Relaxed structures: Pa-3 RuSe2(100) on Fm-3m SrO(100)

2 cells of RuSe2(100) on 5 of SrO(100), with [01-1] along [01-3]; the film is strained by −3.4% and −3.4% in the plane and +1.5% along its normal. The learned potential PET-MAD placed the film on the substrate, for up to three pairs of terminations. DFT then relaxed up to 6 Å on each side of the interface, with the rest of the substrate held and the rest of the film rigid, and the same atoms of each slab alone.

The strained slab of Pa-3 RuSe2(100) alone (32 Ru and 64 Se atoms), relaxed in r2SCAN+rVV10:
96
Lattice="3.6408 7.2816 0 -7.2816 3.6408 0 0 0 35.84" pbc="T T F"
Se -5.538 3.4 6.591
Se -0.077 5.22 6.591
Se -3.3 5.789 6.591
Se 2.161 7.609 6.591
Ru 0.354 1.611 7.461
Ru -3.3 3.474 7.461
Ru 2.161 5.294 7.461
Ru -1.466 7.072 7.461
Se -0.974 3.517 8.087
Se -5.04 6.613 8.086
Se 0.421 8.434 8.086
Se -2.794 8.979 8.087
Se -0.021 0.788 9.617
Se -4.095 3.907 9.617
Se 1.366 5.727 9.617
Se -1.842 6.249 9.617
Ru -0.485 4.387 10.364
Ru -4.127 6.211 10.362
Ru 1.334 8.031 10.363
Ru -2.305 9.848 10.364
Se 0.857 2.52 11.122
Se -2.354 3.048 11.122
Se -0.964 7.981 11.122
Se -4.174 8.509 11.122
Se -5.509 3.429 12.643
Se -0.048 5.249 12.643
Se -3.259 5.783 12.639
Se 2.202 7.604 12.639
Ru 0.428 1.657 13.389
Ru -3.213 3.479 13.388
Ru 2.248 5.3 13.388
Ru -1.392 7.118 13.389
Se -0.914 3.527 14.135
Se -4.985 6.634 14.135
Se 0.476 8.455 14.135
Se -2.734 8.988 14.135
Se -0.005 0.795 15.664
Se -4.073 3.904 15.664
Se 1.388 5.724 15.664
Se -1.825 6.256 15.664
Ru -0.479 4.388 16.408
Ru -4.123 6.207 16.409
Ru 1.338 8.027 16.409
Ru -2.299 9.85 16.408
Se 0.862 2.518 17.157
Se -2.346 3.052 17.157
Se -0.958 7.979 17.157
Se -4.167 8.513 17.157
Se -5.509 3.429 18.686
Se -0.048 5.249 18.686
Se -3.259 5.783 18.683
Se 2.202 7.604 18.683
Ru 0.428 1.657 19.433
Ru -3.213 3.479 19.431
Ru 2.248 5.3 19.431
Ru -1.392 7.118 19.433
Se -0.914 3.527 20.179
Se -4.985 6.634 20.179
Se 0.476 8.455 20.179
Se -2.734 8.988 20.179
Se -0.005 0.795 21.707
Se -4.073 3.904 21.708
Se 1.388 5.724 21.708
Se -1.825 6.256 21.707
Ru -0.479 4.388 22.451
Ru -4.123 6.207 22.453
Ru 1.338 8.027 22.453
Ru -2.299 9.85 22.451
Se 0.862 2.518 23.201
Se -2.346 3.052 23.201
Se -0.958 7.979 23.201
Se -4.167 8.513 23.201
Se -5.505 3.436 24.732
Se -0.043 5.256 24.732
Se -3.252 5.779 24.73
Se 2.209 7.6 24.73
Ru 0.431 1.66 25.488
Ru -3.208 3.478 25.485
Ru 2.253 5.298 25.485
Ru -1.389 7.121 25.488
Se -0.929 3.515 26.224
Se -5.004 6.641 26.222
Se 0.457 8.462 26.222
Se -2.749 8.976 26.224
Se -0.056 0.776 27.799
Se -4.127 3.893 27.796
Se 1.335 5.713 27.796
Se -1.877 6.238 27.799
Ru -0.547 4.305 28.37
Ru -4.226 6.237 28.369
Ru 1.235 8.057 28.369
Ru -2.367 9.766 28.37
Se 0.823 2.474 29.286
Se -2.41 3.067 29.288
Se -0.997 7.935 29.286
Se -4.23 8.528 29.288
